Relaxed structures from a DFT study of interstitial H near the interface of SiO2 on Si0.5Ge0.5(001) strained to Si

They can include metastable forms and reference structures, such as a clean host or a free molecule. Learned potentials proposed many of the starting structures, and made any amorphous part.

A periodic cell (Ge44H7O69Si89, charge -1), relaxed in r2SCAN:
209
Lattice="10.8886 0 0 0 10.8886 0 0.5626 0.159 30.5215" pbc="T T T"
O 2.865 8.162 0.125
O 8.379 2.673 0.248
Si 4.399 4.157 0.636
Si 1.692 7.091 0.587
Si 3.935 9.325 0.622
Si 1.317 1.248 0.704
Si 7.503 7.356 0.75
Si 9.138 9.111 0.739
Si 7.282 1.552 0.767
Si 9.448 3.788 0.838
Si 2.8 5.402 1.867
Ge 5.622 8.233 1.934
Ge 5.721 2.807 2.05
Si 8.314 5.503 1.986
Ge 0.139 8.239 1.958
Si 2.811 10.882 1.995
Si 8.28 10.826 2.114
Ge 0.108 2.64 2.173
Ge 4.21 6.769 3.302
Ge 4.219 1.389 3.353
Si 1.537 4.087 3.393
Ge 9.714 6.795 3.421
Si 1.493 9.558 3.424
Si 7.029 4.167 3.466
Si 6.881 9.555 3.478
Ge 9.626 1.267 3.555
Si 2.879 8.18 4.736
Si 2.892 2.764 4.783
Si 8.327 2.77 4.848
Ge 0.174 5.401 4.846
Ge 5.565 5.438 4.825
Si 8.308 8.193 4.789
Ge 0.152 10.812 4.926
Ge 5.533 10.9 4.864
Ge 1.555 1.385 6.224
Ge 6.967 1.398 6.236
Si 4.208 4.078 6.224
Ge 1.573 6.821 6.206
Ge 6.979 6.826 6.221
Si 4.158 9.511 6.214
Si 9.67 4.069 6.254
Si 9.617 9.484 6.264
Si 2.883 5.419 7.617
Si 8.307 5.408 7.618
Ge 0.153 8.171 7.637
Ge 5.58 8.214 7.63
Si 2.847 10.855 7.627
Si 8.293 10.869 7.627
Ge 0.164 2.744 7.663
Ge 5.593 2.77 7.654
Ge 4.196 1.35 9.02
Si 1.572 4.083 9.032
Ge 4.208 6.795 9.044
Ge 9.656 6.766 9.028
Si 1.514 9.532 9.044
Si 6.956 9.557 9.039
Ge 9.632 1.347 9.055
Si 6.995 4.09 9.059
Si 2.9 2.748 10.436
Ge 11.063 5.381 10.428
Si 2.859 8.195 10.433
Si 8.304 8.183 10.38
Si 8.315 2.746 10.478
Ge 5.608 5.414 10.462
Ge 11.021 10.849 10.47
Ge 5.568 10.882 10.459
Ge 1.566 1.363 11.835
Ge 1.542 6.783 11.84
Ge 7.011 6.827 11.841
Si 4.184 9.528 11.842
Si 9.594 9.487 11.815
Ge 6.924 1.395 11.897
Si 4.237 4.064 11.866
Si 9.718 4.054 11.854
Si 2.917 5.417 13.238
Si 8.384 5.423 13.191
Ge 10.955 8.122 13.207
Ge 5.585 8.21 13.226
Si 8.234 10.796 13.204
Ge 11.108 2.733 13.288
Si 2.868 10.862 13.259
Ge 5.562 2.785 13.389
Ge 9.622 1.258 14.525
Si 1.454 9.464 14.537
Si 1.642 4.104 14.682
Si 7.08 4.197 14.651
Ge 4.255 6.808 14.662
Ge 9.617 6.776 14.732
Si 6.901 9.526 14.696
Ge 4.088 1.373 14.783
Si 8.339 2.688 15.932
Si 2.797 8.183 15.939
Si 10.923 10.706 15.883
Ge 11.115 5.403 16.061
Ge 5.761 5.565 16.11
Si 8.22 8.182 16.102
Ge 5.596 10.94 16.154
Si 3.096 3.042 16.254
O 1.074 0.851 16.616
Si 5.204 3.52 17.075
Si 10.07 3.613 17.199
Si 3.99 9.607 17.329
Si 7.233 1.287 17.409
Si 1.719 6.691 17.379
Si 9.345 9.772 17.37
Si 0.815 2.03 17.697
O 2.295 2.704 17.687
Ge 6.894 7.056 17.78
O 8.331 10.97 17.806
O 2.826 5.672 18.019
H 3.077 10.524 18.07
H 9.652 4.039 18.547
O 0.988 7.471 18.61
O 5.22 3.904 18.721
H 3.367 5.941 18.77
O 9.809 9.072 18.797
O 7.029 1.94 18.922
Si 5.328 8.519 18.858
O 0.355 1.259 19.055
Si 6.494 3.338 19.539
O 9.6 6.473 19.504
Si 10.553 7.791 19.456
O 7.703 4.43 19.63
Si 8.039 6.022 19.709
O 5.925 9.803 19.727
O 4.674 7.515 20.02
Si 10.953 1.264 20.631
O 9.365 1.197 21.003
O 5.955 3.067 21.028
O 11.036 8.193 20.953
O 0.702 2.622 21.201
Si 5.663 10.386 21.217
O 4.68 0.775 21.34
O 7.765 6.401 21.292
O 0.739 10.813 21.271
O 3.313 2.976 21.544
Si 4.549 7.666 21.636
Si 4.759 2.327 21.804
O 7.074 10.855 21.823
O 1.626 4.971 21.903
Si 10.969 9.482 21.921
O 3.023 7.291 22.024
Si 8.611 0.287 22.119
Si 1.828 3.353 22.077
O 4.957 9.179 22.055
O 9.403 9.77 22.233
O 5.496 6.645 22.449
Si 7.005 6.132 22.697
Si 2.329 6.082 22.839
O 7 4.574 23.174
O 0.841 9.173 23.31
O 5.202 2.53 23.361
O 8.689 1.052 23.536
O 1.567 2.844 23.589
O 3.478 5.268 23.638
O 1.32 6.678 23.946
O 7.642 7 23.914
Si 6.213 3.53 24.145
H 2.043 3.247 24.322
Si 0.659 8.058 24.46
O 9.997 7.767 24.715
Si 8.09 1.249 25.011
O 7.214 2.61 25.022
O 5.361 4.423 25.197
Si 3.929 5.152 25.172
Si 8.572 7.246 25.211
O 7.199 10.831 25.426
O 2.771 4.22 25.83
O 4.027 6.612 25.844
O 1.327 8.569 25.826
O 9.342 1.451 26.018
O 8.74 5.843 26.023
O 7.976 8.396 26.195
O 5.452 8.855 26.211
H 2.777 10.594 26.295
Si 6.896 9.583 26.424
O 0.779 2.694 26.667
Si 4.552 7.698 26.924
Si 2.127 9.442 26.927
Si 10.171 2.251 27.143
Si 2.053 3.576 27.123
O 9.378 3.632 27.481
Si 8.985 5.211 27.494
O 3.265 8.45 27.563
O 3.139 2.631 27.854
O 5.294 4.186 27.925
O 6.93 10.2 27.927
O 5.422 6.869 28.023
O 1.64 4.794 28.088
O 1.095 9.981 28.053
O 10.199 6.053 28.196
O 5.406 1.48 28.251
O 7.614 5.374 28.329
O 10.355 1.208 28.378
Si 4.59 2.847 28.528
Si 6.031 5.478 28.6
Si 6.171 0.255 29
Si 0.595 5.549 29.058
Si 11.021 10.784 29.076
O 9.911 9.762 29.68
O 1.414 6.742 29.778
H 7.766 7.291 29.839
O 5.102 10.233 29.811
O 7.257 0.933 29.977
O 4.446 3.146 30.113
O 10.922 4.476 30.114
H 2.449 2.301 30.22
O 5.762 5.407 30.203
O 0.953 0.344 30.388

A periodic cell (Ge44H7O69Si89, net moment 1 μB), relaxed in r2SCAN:
209
Lattice="10.8886 0 0 0 10.8886 0 0.5626 0.159 30.5215" pbc="T T T"
O 2.868 8.148 0.13
O 8.384 2.656 0.252
Si 4.405 4.136 0.639
Si 1.695 7.075 0.589
Si 3.939 9.309 0.626
Si 1.324 1.233 0.712
Si 7.289 1.532 0.769
Si 9.451 3.773 0.839
Si 7.506 7.34 0.761
Si 9.144 9.094 0.75
Si 2.805 5.385 1.87
Ge 5.626 8.221 1.943
Si 8.318 5.487 1.994
Ge 0.145 8.222 1.966
Si 2.817 10.868 2.002
Ge 5.728 2.789 2.056
Si 8.287 10.812 2.121
Ge 0.112 2.627 2.177
Ge 4.211 6.757 3.308
Ge 4.222 1.378 3.363
Si 1.54 4.076 3.399
Ge 9.716 6.783 3.43
Si 1.498 9.545 3.432
Si 7.029 4.153 3.475
Si 6.884 9.545 3.487
Ge 9.627 1.259 3.562
Si 2.884 8.17 4.746
Si 2.894 2.759 4.794
Ge 5.565 5.428 4.834
Si 8.312 8.186 4.798
Si 8.33 2.76 4.86
Ge 0.177 5.389 4.854
Ge 0.156 10.803 4.931
Ge 5.539 10.89 4.874
Ge 1.557 1.377 6.232
Ge 6.972 1.387 6.248
Si 4.203 4.077 6.237
Ge 1.576 6.811 6.214
Ge 6.983 6.818 6.228
Si 4.164 9.502 6.223
Si 9.673 4.06 6.264
Si 9.62 9.479 6.273
Si 2.877 5.416 7.635
Si 8.31 5.403 7.621
Ge 0.162 8.168 7.641
Ge 5.587 8.209 7.638
Si 2.852 10.848 7.631
Si 8.298 10.86 7.64
Ge 0.168 2.738 7.672
Ge 5.598 2.772 7.656
Ge 4.195 1.355 9.018
Ge 9.66 6.765 9.032
Ge 9.637 1.342 9.072
Si 1.563 4.08 9.054
Si 6.998 4.092 9.063
Ge 4.206 6.802 9.061
Si 1.523 9.526 9.052
Si 6.963 9.546 9.054
Si 2.903 2.747 10.446
Si 8.317 8.173 10.396
Ge 5.572 10.889 10.448
Si 8.315 2.755 10.479
Ge 5.615 5.417 10.47
Ge 11.052 5.384 10.453
Si 2.869 8.212 10.455
Ge 11.037 10.838 10.481
Ge 1.581 1.354 11.848
Ge 1.554 6.783 11.848
Si 9.612 9.479 11.825
Ge 6.928 1.4 11.886
Si 4.237 4.069 11.867
Si 9.677 4.07 11.876
Ge 7.024 6.812 11.858
Si 4.18 9.579 11.851
Si 2.927 5.413 13.244
Ge 10.975 8.119 13.221
Ge 5.612 8.258 13.19
Si 8.243 10.807 13.181
Ge 11.093 2.736 13.253
Si 8.358 5.417 13.268
Si 2.885 10.896 13.315
Ge 5.574 2.801 13.382
Ge 9.635 1.251 14.505
Si 1.615 4.088 14.649
Ge 4.285 6.851 14.613
Si 1.476 9.461 14.553
Si 7.056 4.146 14.736
Si 6.934 9.546 14.679
Ge 4.177 1.41 14.845
Ge 9.639 6.783 14.77
Si 2.839 8.19 15.945
Si 10.965 10.731 15.872
Si 8.4 2.66 15.966
Ge 11.133 5.365 16.088
Ge 5.878 5.741 16.091
Si 8.287 8.255 16.092
Si 3.012 3.019 16.235
Ge 5.646 10.903 16.175
O 1.112 0.898 16.592
Si 10.093 3.599 17.269
Si 4.341 4.564 17.302
Si 1.786 6.642 17.33
Si 4.004 9.618 17.349
Si 7.348 1.165 17.423
Si 9.466 9.766 17.379
Si 0.822 2.002 17.741
O 2.305 2.689 17.738
Ge 6.984 7.175 17.789
O 8.443 10.939 17.95
O 3.162 5.715 18.076
H 3.087 10.534 18.086
H 9.67 3.999 18.622
O 6.823 2.013 18.724
O 5.056 4.017 18.659
O 1.156 7.212 18.723
O 10.032 8.963 18.708
H 3.505 6.139 18.896
Si 5.35 8.537 18.863
O 0.369 1.188 19.066
Si 6.36 3.4 19.404
O 7.583 4.469 19.463
O 9.641 6.406 19.468
Si 10.669 7.671 19.453
Si 8.057 6.024 19.671
O 5.962 9.788 19.749
O 4.662 7.491 19.98
Si 10.945 1.203 20.646
O 5.861 3.088 20.891
O 11.089 8.115 20.949
O 9.351 1.128 20.992
O 0.676 2.573 21.207
Si 5.662 10.363 21.238
O 4.684 0.755 21.3
O 7.807 6.335 21.261
O 0.734 10.751 21.273
O 3.275 2.93 21.517
Si 4.547 7.626 21.616
Si 4.738 2.312 21.75
O 1.61 4.926 21.915
Si 10.971 9.41 21.914
O 7.064 10.828 21.865
O 3.029 7.222 21.987
O 4.93 9.145 22.034
Si 8.62 0.21 22.126
Si 1.803 3.306 22.089
O 9.388 9.674 22.162
O 5.527 6.611 22.385
Si 7.03 6.091 22.671
Si 2.337 6.034 22.844
O 7.014 4.53 23.122
O 5.234 2.506 23.281
O 0.824 9.126 23.311
O 8.762 0.944 23.549
O 1.563 2.791 23.596
O 3.5 5.226 23.624
O 7.652 6.955 23.891
O 1.347 6.649 23.952
Si 6.236 3.486 24.103
H 2.021 3.201 24.338
Si 0.659 8.015 24.473
O 9.999 7.704 24.705
O 7.244 2.553 24.948
Si 8.122 1.194 25.005
O 5.378 4.358 25.163
Si 3.951 5.103 25.164
Si 8.57 7.199 25.208
O 7.212 10.793 25.423
O 2.784 4.185 25.821
O 4.067 6.566 25.825
O 1.317 8.541 25.832
O 9.356 1.423 26.021
O 8.724 5.797 26.018
O 7.975 8.358 26.179
O 5.455 8.826 26.207
H 2.787 10.549 26.3
Si 6.9 9.549 26.427
O 0.79 2.675 26.666
Si 4.565 7.658 26.917
Si 2.132 9.401 26.937
Si 10.185 2.224 27.149
Si 2.065 3.552 27.128
O 9.382 3.599 27.482
Si 8.992 5.178 27.496
O 3.266 8.392 27.55
O 3.152 2.607 27.854
O 5.309 4.161 27.921
O 6.937 10.169 27.927
O 5.438 6.839 28.017
O 1.656 4.773 28.089
O 1.109 9.944 28.066
O 5.42 1.456 28.249
O 10.215 6.026 28.173
O 7.629 5.348 28.341
O 10.373 1.179 28.377
Si 4.604 2.822 28.53
Si 6.044 5.451 28.604
Si 6.182 0.23 29.003
Si 0.604 5.53 29.054
Si 11.035 10.757 29.085
O 9.921 9.741 29.691
O 1.418 6.724 29.778
O 5.11 10.211 29.814
H 7.767 7.274 29.85
O 7.267 0.909 29.979
O 4.46 3.123 30.114
O 10.919 4.464 30.111
H 2.455 2.29 30.229
O 5.767 5.386 30.205
O 0.968 0.325 30.393

A periodic cell (Ge44H7O69Si89, charge +1), relaxed in r2SCAN:
209
Lattice="10.8886 0 0 0 10.8886 0 0.5626 0.159 30.5215" pbc="T T T"
O 2.864 8.157 0.134
O 8.379 2.666 0.253
Si 4.397 4.144 0.632
Si 1.691 7.083 0.586
Si 3.935 9.318 0.625
Si 1.318 1.24 0.71
Si 9.137 9.101 0.748
Si 7.284 1.541 0.763
Si 9.447 3.782 0.837
Si 7.5 7.347 0.76
Si 2.799 5.394 1.868
Ge 5.621 8.229 1.942
Ge 5.721 2.798 2.049
Si 8.313 5.494 1.996
Ge 0.139 8.23 1.963
Si 2.812 10.876 2.003
Si 8.279 10.82 2.118
Ge 0.108 2.637 2.176
Ge 4.205 6.764 3.305
Ge 4.219 1.387 3.358
Si 1.534 4.084 3.397
Ge 9.714 6.79 3.428
Si 1.491 9.551 3.429
Si 7.022 4.159 3.473
Si 6.879 9.552 3.484
Ge 9.622 1.266 3.557
Si 2.878 8.175 4.742
Si 2.89 2.765 4.788
Ge 5.557 5.434 4.83
Si 8.308 8.192 4.793
Si 8.324 2.764 4.855
Ge 0.172 5.397 4.853
Ge 0.147 10.809 4.927
Ge 5.532 10.898 4.871
Ge 1.551 1.382 6.223
Ge 6.965 1.394 6.247
Si 4.196 4.085 6.236
Ge 1.57 6.818 6.215
Ge 6.976 6.823 6.221
Si 4.156 9.511 6.219
Si 9.665 4.068 6.259
Si 9.613 9.486 6.27
Si 2.872 5.423 7.641
Si 8.301 5.409 7.62
Ge 0.151 8.174 7.641
Ge 5.58 8.215 7.631
Si 2.841 10.855 7.628
Si 8.292 10.866 7.643
Ge 0.164 2.743 7.663
Ge 5.588 2.775 7.656
Ge 4.183 1.361 9.015
Ge 9.65 6.771 9.029
Si 1.512 9.533 9.049
Ge 9.638 1.35 9.063
Si 1.551 4.082 9.053
Si 6.985 4.097 9.062
Ge 4.207 6.811 9.057
Si 6.952 9.548 9.052
Si 2.893 2.75 10.448
Ge 11.035 5.385 10.447
Si 2.859 8.211 10.448
Si 8.302 8.172 10.397
Ge 5.557 10.894 10.444
Si 8.309 2.755 10.47
Ge 5.603 5.421 10.473
Ge 11.028 10.85 10.481
Ge 1.544 6.779 11.839
Si 9.598 9.486 11.817
Ge 1.568 1.367 11.86
Ge 6.918 1.403 11.873
Si 4.224 4.076 11.874
Si 9.668 4.072 11.876
Ge 7.007 6.815 11.872
Si 4.175 9.575 11.85
Ge 10.965 8.116 13.2
Ge 5.589 8.253 13.201
Si 8.224 10.809 13.176
Ge 11.073 2.745 13.266
Si 2.908 5.419 13.261
Si 8.342 5.407 13.285
Si 2.88 10.893 13.318
Ge 5.569 2.797 13.373
Ge 9.609 1.264 14.496
Si 1.462 9.45 14.537
Ge 4.275 6.85 14.629
Si 1.598 4.085 14.672
Si 7.03 4.139 14.75
Ge 9.634 6.789 14.747
Si 6.916 9.544 14.674
Ge 4.184 1.399 14.824
Si 10.949 10.738 15.83
Si 8.38 2.647 15.984
Si 2.821 8.207 15.968
Ge 11.08 5.376 16.11
Ge 5.829 5.707 16.122
Si 8.258 8.226 16.079
Si 3.025 2.981 16.226
Ge 5.636 10.899 16.184
O 1.094 0.877 16.582
Si 10.081 3.581 17.282
Si 1.885 6.524 17.29
Si 9.469 9.74 17.317
Si 4.267 4.567 17.352
Si 3.996 9.627 17.372
Si 7.35 1.137 17.45
Si 0.82 1.982 17.734
O 2.308 2.647 17.725
Ge 6.947 7.175 17.787
O 3.09 5.616 17.918
O 8.451 10.889 17.938
H 3.077 10.564 18.078
O 5.04 3.94 18.638
H 9.666 3.978 18.64
O 10.153 8.898 18.587
O 6.849 1.978 18.759
O 1.233 7.085 18.901
Si 5.346 8.557 18.89
O 11.237 1.172 19.054
Si 6.343 3.373 19.405
O 7.56 4.459 19.44
O 9.613 6.402 19.483
Si 10.598 7.671 19.507
H 1.893 6.967 19.612
Si 8.004 6.013 19.669
O 5.957 9.828 19.751
O 4.695 7.537 20.017
Si 10.937 1.234 20.639
O 5.86 3.091 20.902
O 9.347 1.161 20.994
O 11.076 8.155 20.956
O 0.677 2.615 21.158
Si 5.651 10.395 21.247
O 4.66 0.776 21.302
O 7.769 6.332 21.254
O 0.729 10.785 21.28
O 3.267 2.96 21.518
Si 4.558 7.658 21.637
Si 4.724 2.332 21.759
O 1.608 4.973 21.88
Si 10.96 9.462 21.94
O 7.054 10.873 21.863
O 3.019 7.245 21.956
Si 8.607 0.252 22.131
Si 1.791 3.347 22.064
O 4.933 9.179 22.058
O 9.374 9.707 22.149
O 5.515 6.641 22.428
Si 7.015 6.098 22.687
Si 2.337 6.06 22.84
O 6.997 4.537 23.128
O 5.214 2.52 23.29
O 0.818 9.155 23.321
O 8.76 0.97 23.556
O 1.509 2.844 23.566
O 3.489 5.245 23.619
O 1.344 6.681 23.937
O 7.668 6.962 23.886
Si 6.22 3.495 24.114
H 1.969 3.228 24.321
Si 0.656 8.038 24.484
O 9.998 7.726 24.706
Si 8.112 1.206 25.015
O 7.228 2.562 24.957
O 5.362 4.375 25.166
Si 3.934 5.118 25.165
Si 8.572 7.21 25.213
O 7.207 10.799 25.417
O 2.763 4.195 25.809
O 4.046 6.58 25.825
O 1.32 8.559 25.838
O 9.343 1.432 26.032
O 8.731 5.808 26.019
O 7.97 8.366 26.179
O 5.449 8.831 26.201
H 2.785 10.57 26.307
Si 6.893 9.556 26.424
O 0.781 2.68 26.663
Si 4.556 7.67 26.917
Si 2.134 9.422 26.945
Si 2.056 3.56 27.122
Si 10.178 2.234 27.155
O 9.379 3.611 27.49
Si 8.989 5.19 27.499
O 3.265 8.41 27.556
O 3.147 2.618 27.845
O 5.305 4.169 27.919
O 6.929 10.178 27.923
O 5.429 6.847 28.014
O 1.648 4.78 28.086
O 1.107 9.96 28.073
O 5.412 1.464 28.249
O 10.208 6.038 28.181
O 7.623 5.362 28.339
O 10.368 1.191 28.386
Si 4.597 2.832 28.525
Si 6.037 5.46 28.6
Si 6.176 0.239 28.999
Si 0.6 5.539 29.053
Si 11.028 10.767 29.09
O 9.914 9.748 29.691
O 1.418 6.732 29.777
O 5.108 10.221 29.817
H 7.761 7.277 29.851
O 7.263 0.916 29.976
O 4.448 3.132 30.111
O 10.92 4.475 30.116
H 2.449 2.291 30.223
O 5.761 5.395 30.203
O 0.954 0.329 30.406

A periodic cell (Ge44H7O69Si89, charge +1), relaxed in r2SCAN:
209
Lattice="10.8886 0 0 0 10.8886 0 0.5626 0.159 30.5215" pbc="T T T"
O 2.863 8.159 0.131
O 8.379 2.668 0.252
Si 4.399 4.144 0.628
Si 1.69 7.085 0.58
Si 3.935 9.32 0.62
Si 1.319 1.243 0.704
Si 9.139 9.103 0.745
Si 7.285 1.542 0.762
Si 9.446 3.785 0.835
Si 7.501 7.349 0.758
Si 2.8 5.395 1.862
Ge 5.621 8.231 1.938
Ge 5.724 2.8 2.048
Si 8.313 5.497 1.995
Ge 0.141 8.232 1.961
Si 2.813 10.88 1.998
Si 8.282 10.822 2.116
Ge 0.108 2.638 2.172
Ge 4.206 6.766 3.3
Ge 4.22 1.39 3.355
Si 1.536 4.086 3.392
Ge 9.716 6.794 3.425
Si 1.492 9.555 3.426
Si 7.023 4.162 3.471
Si 6.88 9.554 3.481
Ge 9.623 1.268 3.555
Si 2.881 8.179 4.737
Si 2.892 2.77 4.785
Ge 0.175 5.4 4.848
Ge 5.558 5.438 4.827
Si 8.31 8.196 4.791
Si 8.326 2.768 4.852
Ge 0.149 10.813 4.925
Ge 5.535 10.902 4.867
Ge 1.553 1.387 6.22
Ge 6.967 1.398 6.243
Si 4.198 4.089 6.234
Ge 1.574 6.821 6.21
Ge 6.978 6.828 6.218
Si 4.159 9.515 6.214
Si 9.668 4.072 6.255
Si 9.615 9.49 6.269
Si 2.875 5.43 7.639
Si 8.305 5.414 7.616
Ge 0.156 8.176 7.637
Ge 5.584 8.221 7.627
Si 2.844 10.859 7.623
Si 8.294 10.872 7.641
Ge 0.166 2.749 7.661
Ge 5.591 2.779 7.653
Ge 4.188 1.363 9.01
Si 1.554 4.089 9.049
Ge 9.654 6.774 9.026
Si 1.516 9.535 9.044
Si 6.954 9.555 9.05
Ge 9.64 1.357 9.061
Si 6.991 4.101 9.056
Ge 4.212 6.82 9.056
Si 2.895 2.752 10.439
Ge 11.039 5.391 10.447
Si 2.864 8.222 10.45
Si 8.308 8.179 10.391
Ge 5.56 10.9 10.446
Si 8.313 2.763 10.47
Ge 5.612 5.429 10.466
Ge 11.03 10.85 10.473
Ge 1.569 1.366 11.848
Ge 1.544 6.793 11.837
Si 9.6 9.493 11.815
Ge 6.923 1.409 11.873
Si 4.23 4.08 11.856
Si 9.673 4.076 11.879
Ge 7.017 6.824 11.866
Si 4.178 9.586 11.86
Si 2.915 5.42 13.239
Ge 10.969 8.131 13.205
Ge 5.601 8.259 13.199
Si 8.229 10.815 13.178
Ge 11.071 2.727 13.259
Si 8.358 5.428 13.284
Si 2.875 10.91 13.325
Ge 5.57 2.81 13.365
Ge 9.616 1.253 14.513
Si 1.459 9.467 14.549
Si 1.598 4.084 14.636
Ge 4.275 6.849 14.609
Si 7.041 4.147 14.73
Si 6.925 9.548 14.677
Ge 4.187 1.42 14.828
Ge 9.651 6.802 14.762
Si 2.829 8.198 15.942
Si 10.954 10.74 15.878
Si 8.381 2.663 15.973
Ge 11.118 5.356 16.085
Ge 5.864 5.743 16.097
Si 8.28 8.253 16.097
Si 2.991 3.003 16.224
Ge 5.631 10.904 16.177
O 1.105 0.912 16.584
Si 10.075 3.599 17.278
Si 4.336 4.546 17.301
Si 1.758 6.659 17.332
Si 7.328 1.169 17.432
Si 3.989 9.623 17.354
Si 9.458 9.767 17.388
Si 0.808 2.003 17.748
O 2.287 2.703 17.731
Ge 6.971 7.181 17.797
O 8.425 10.938 17.933
O 3.136 5.707 18.028
H 3.063 10.549 18.064
H 9.657 4.017 18.627
O 6.81 2.011 18.732
O 5.036 3.997 18.654
O 1.136 7.223 18.72
O 10.018 8.966 18.712
H 3.477 6.126 18.851
Si 5.333 8.541 18.87
O 0.355 1.179 19.061
Si 6.345 3.398 19.416
O 7.563 4.474 19.449
O 9.626 6.409 19.463
Si 10.651 7.676 19.469
Si 8.046 6.023 19.681
O 5.947 9.795 19.742
O 4.641 7.488 19.968
Si 10.937 1.199 20.65
O 5.845 3.097 20.898
O 9.343 1.123 20.987
O 11.078 8.117 20.957
O 0.671 2.573 21.192
Si 5.653 10.364 21.24
O 4.68 0.759 21.297
O 7.799 6.33 21.265
O 0.73 10.748 21.272
O 3.264 2.928 21.521
Si 4.529 7.622 21.611
Si 4.726 2.313 21.762
O 1.599 4.926 21.912
Si 10.967 9.414 21.928
O 7.06 10.818 21.857
O 3.013 7.218 21.977
O 4.915 9.143 22.021
Si 8.612 0.212 22.131
Si 1.79 3.307 22.09
O 9.386 9.679 22.172
O 5.517 6.609 22.369
Si 7.016 6.089 22.678
Si 2.326 6.032 22.845
O 7 4.528 23.123
O 5.228 2.502 23.288
O 0.826 9.126 23.319
O 8.747 0.958 23.545
O 1.541 2.787 23.592
O 3.494 5.227 23.619
O 7.631 6.959 23.894
O 1.34 6.648 23.953
Si 6.227 3.486 24.112
H 1.987 3.197 24.341
Si 0.648 8.012 24.479
O 9.985 7.7 24.687
Si 8.116 1.2 25.009
O 7.238 2.559 24.957
O 5.366 4.36 25.166
Si 3.94 5.108 25.163
Si 8.559 7.201 25.206
O 7.208 10.797 25.421
O 2.77 4.192 25.817
O 4.059 6.572 25.82
O 1.293 8.532 25.846
O 9.354 1.426 26.019
O 8.714 5.8 26.016
O 7.973 8.362 26.177
O 5.451 8.831 26.202
H 2.768 10.546 26.279
Si 6.896 9.553 26.424
O 0.785 2.68 26.667
Si 4.559 7.665 26.912
Si 2.122 9.403 26.933
Si 10.18 2.229 27.148
Si 2.061 3.557 27.127
O 9.376 3.604 27.483
Si 8.986 5.183 27.493
O 3.261 8.399 27.546
O 3.151 2.612 27.849
O 5.307 4.168 27.919
O 6.934 10.172 27.925
O 5.433 6.847 28.013
O 1.656 4.775 28.096
O 1.11 9.953 28.071
O 5.421 1.464 28.247
O 10.211 6.03 28.168
O 7.627 5.357 28.345
O 10.367 1.186 28.38
Si 4.603 2.829 28.523
Si 6.04 5.46 28.599
Si 6.18 0.236 28.996
Si 0.6 5.539 29.048
Si 11.032 10.765 29.082
O 9.918 9.748 29.69
O 1.413 6.736 29.774
H 7.764 7.277 29.849
O 5.107 10.222 29.814
O 7.265 0.912 29.979
O 4.455 3.128 30.111
O 10.916 4.481 30.116
H 2.449 2.3 30.223
O 5.761 5.396 30.202
O 0.958 0.331 30.398
